Relaxed surfaces of Y4GeS3 (I4/mmm)

Miller indices refer to the conventional cell with roughly a = 5.6 Å, c = 11.2 Å. A slab's termination, or an adsorbate's site, needn't be the most stable one. Unless it was free, the lattice is the bulk crystal's, which may come from another functional.

A (001) slab (3 Ge, 9 S and 12 Y atoms), relaxed in r2SCAN+rVV10 with the first 8 atoms held:
24
Lattice="5.6063 0 0 0 5.6063 0 0 0 29.3484" pbc="T T F"
Y 0 0 13.266
S 2.803 0 13.275
S 0 2.803 13.275
Y 2.803 2.803 13.283
S 0 0 16.082
Y 2.803 0 16.082
Y 0 2.803 16.082
Ge 2.803 2.803 16.082
S 2.803 0 7.534
S 0 2.803 7.534
Y 0 0 7.775
Y 2.803 2.803 7.873
Y 2.803 0 10.449
Y 0 2.803 10.449
Ge 0 0 10.482
S 2.803 2.803 10.522
Y 0 0 18.922
S 2.803 0 18.879
S 0 2.803 18.879
Y 2.803 2.803 18.877
Y 2.803 0 21.587
Y 0 2.803 21.587
S 2.803 2.803 21.665
Ge 0 0 21.88
